Relaxed structures: P4/nmm ThOSe(001) on C2/m Gd3BiO3(100)

3 cells of ThOSe(001) on 1 of Gd3BiO3(100), with [100] along [010]; the film is strained by −2.4% and −2.5% in the plane and +2.9% along its normal. The learned potential PET-MAD placed the film on the substrate, for up to three pairs of terminations. DFT then relaxed up to 6 Å on each side of the interface, with the rest of the substrate held and the rest of the film rigid, and the same atoms of each slab alone.

The interface (8 Bi, 24 Gd, 48 O, 24 Se and 24 Th atoms), relaxed in r2SCAN+rVV10:
128
Lattice="3.9347 0 0 0 11.7942 0 0 0 64" pbc="T T F"
O 3.933 2.961 6.721
Bi 1.965 8.061 6.936
Gd 3.932 5.14 7.345
Gd 3.93 10.626 7.401
Gd 1.966 2.316 7.528
O 1.965 11.754 7.678
O 1.966 4.477 8.05
O 3.933 5.829 9.446
O 3.934 10.346 9.602
Gd 3.931 7.993 9.754
Gd 1.964 11.494 10.089
Bi 0 2.198 10.215
Gd 1.966 5.072 10.236
O 1.966 7.558 10.819
O 1.967 11.376 12.286
Bi 0 4.946 12.945
Gd 1.967 2.103 12.962
Gd 1.967 7.511 13.053
Gd 0 10.92 13.327
O 0 8.603 13.416
O 0 1.306 13.751
O 1.967 2.689 15.155
O 1.967 7.186 15.49
Gd 1.967 4.869 15.579
Gd 0 1.891 15.944
Gd 0 8.278 15.854
Bi 1.967 10.843 15.961
O 0 4.413 16.62
O 0 8.219 18.079
Bi 1.967 1.788 18.738
Gd 0 4.353 18.846
Gd 0 10.74 18.755
Gd 1.967 7.762 19.12
O 1.967 5.445 19.209
O 1.967 9.942 19.544
O 0 11.325 20.948
O 0 4.028 21.283
Gd 0 1.711 21.372
Gd 1.967 5.12 21.647
Gd 1.967 10.528 21.738
Bi 0 7.685 21.754
O 1.967 1.255 22.413
O 1.97 4.986 23.856
Gd 2.026 7.601 24.499
Bi 0.018 10.403 24.537
Gd 1.936 1.106 24.692
Gd 0.01 4.584 24.902
O 3.895 2.251 25.175
O 0.056 6.762 25.231
O 2.094 8.123 26.667
O 1.913 0.86 27.092
Gd 0.12 7.381 27.417
Gd 2.152 10.27 27.359
Gd 3.881 1.952 27.457
Bi 1.785 4.572 27.64
O 0.227 9.51 28.059
Se 3.126 7.012 30.244
Se 3.223 2.858 30.31
Se 3.022 10.994 30.3
Th 1.194 4.961 31.539
Th 1.136 8.94 31.638
Th 1.164 1.042 31.767
O 3.148 4.983 32.874
O 1.168 6.94 32.91
O 3.117 8.915 32.95
O 1.19 3.051 32.975
O 1.138 10.849 33.006
O 3.129 1.043 33.068
Th 3.132 6.934 34.32
Th 3.139 3.041 34.382
Th 3.124 10.862 34.425
Se 1.164 1.048 35.596
Se 1.164 4.98 35.596
Se 1.164 8.911 35.596
Se 3.131 3.014 37.585
Se 3.131 6.946 37.585
Se 3.131 10.877 37.585
Th 1.164 1.049 38.85
Th 1.164 4.98 38.85
Th 1.164 8.912 38.85
O 3.131 1.049 40.215
O 1.164 3.015 40.215
O 3.131 4.981 40.215
O 1.164 6.946 40.215
O 3.131 8.912 40.215
O 1.164 10.878 40.215
Th 3.131 3.015 41.58
Th 3.131 6.946 41.58
Th 3.131 10.877 41.58
Se 1.164 1.048 42.844
Se 1.164 4.98 42.844
Se 1.164 8.911 42.844
Se 3.131 3.014 44.833
Se 3.131 6.946 44.833
Se 3.131 10.877 44.833
Th 1.164 1.049 46.098
Th 1.164 4.98 46.098
Th 1.164 8.912 46.098
O 3.131 1.049 47.464
O 1.164 3.015 47.463
O 3.131 4.981 47.464
O 1.164 6.946 47.463
O 3.131 8.912 47.464
O 1.164 10.878 47.463
Th 3.131 3.015 48.828
Th 3.131 6.946 48.828
Th 3.131 10.877 48.828
Se 1.164 1.048 50.092
Se 1.164 4.98 50.092
Se 1.164 8.911 50.092
Se 3.131 3.014 52.081
Se 3.131 6.946 52.081
Se 3.131 10.877 52.081
Th 1.164 1.05 53.323
Th 1.164 4.981 53.323
Th 1.164 8.913 53.323
O 3.135 1.048 54.691
O 1.168 3.015 54.69
O 3.135 4.979 54.691
O 1.168 6.946 54.69
O 3.135 8.911 54.691
O 1.168 10.878 54.69
Th 3.132 3.012 56.025
Th 3.132 6.944 56.025
Th 3.132 10.875 56.025
Se 1.164 1.049 57.354
Se 1.164 4.981 57.354
Se 1.164 8.912 57.354

The strained slab of P4/nmm ThOSe(001) alone (24 O, 24 Se and 24 Th atoms), relaxed in r2SCAN+rVV10:
72
Lattice="3.9347 0 0 0 11.7942 0 0 0 40.32" pbc="T T F"
Se 3.134 2.995 6.577
Se 3.134 6.926 6.577
Se 3.134 10.857 6.577
Th 1.167 1.029 7.926
Th 1.167 4.96 7.926
Th 1.167 8.892 7.926
O 3.134 1.03 9.289
O 1.168 2.995 9.289
O 3.134 4.962 9.289
O 1.168 6.926 9.289
O 3.134 8.893 9.289
O 1.168 10.857 9.289
Th 3.135 2.996 10.647
Th 3.135 6.927 10.647
Th 3.135 10.858 10.647
Se 1.168 1.03 11.917
Se 1.168 4.961 11.917
Se 1.168 8.893 11.917
Se 3.135 2.996 13.906
Se 3.135 6.927 13.906
Se 3.135 10.858 13.906
Th 1.167 1.03 15.171
Th 1.167 4.962 15.171
Th 1.167 8.893 15.171
O 3.135 1.03 16.537
O 1.167 2.996 16.537
O 3.135 4.962 16.537
O 1.167 6.928 16.537
O 3.135 8.893 16.537
O 1.167 10.859 16.537
Th 3.135 2.996 17.901
Th 3.135 6.927 17.901
Th 3.135 10.859 17.901
Se 1.168 1.03 19.165
Se 1.168 4.961 19.165
Se 1.168 8.893 19.165
Se 3.135 2.996 21.154
Se 3.135 6.927 21.154
Se 3.135 10.858 21.154
Th 1.167 1.03 22.419
Th 1.167 4.962 22.419
Th 1.167 8.893 22.419
O 3.135 1.03 23.785
O 1.167 2.996 23.785
O 3.135 4.962 23.785
O 1.167 6.928 23.785
O 3.135 8.893 23.785
O 1.167 10.859 23.785
Th 3.135 2.996 25.149
Th 3.135 6.927 25.149
Th 3.135 10.859 25.149
Se 1.168 1.03 26.413
Se 1.168 4.961 26.413
Se 1.168 8.893 26.413
Se 3.135 2.996 28.402
Se 3.135 6.927 28.402
Se 3.135 10.858 28.402
Th 1.167 1.031 29.644
Th 1.167 4.963 29.644
Th 1.167 8.894 29.644
O 3.139 1.029 31.012
O 1.171 2.996 31.011
O 3.139 4.961 31.012
O 1.171 6.928 31.011
O 3.139 8.892 31.012
O 1.171 10.859 31.011
Th 3.136 2.994 32.347
Th 3.136 6.925 32.347
Th 3.136 10.856 32.347
Se 1.167 1.03 33.675
Se 1.167 4.962 33.675
Se 1.167 8.893 33.675
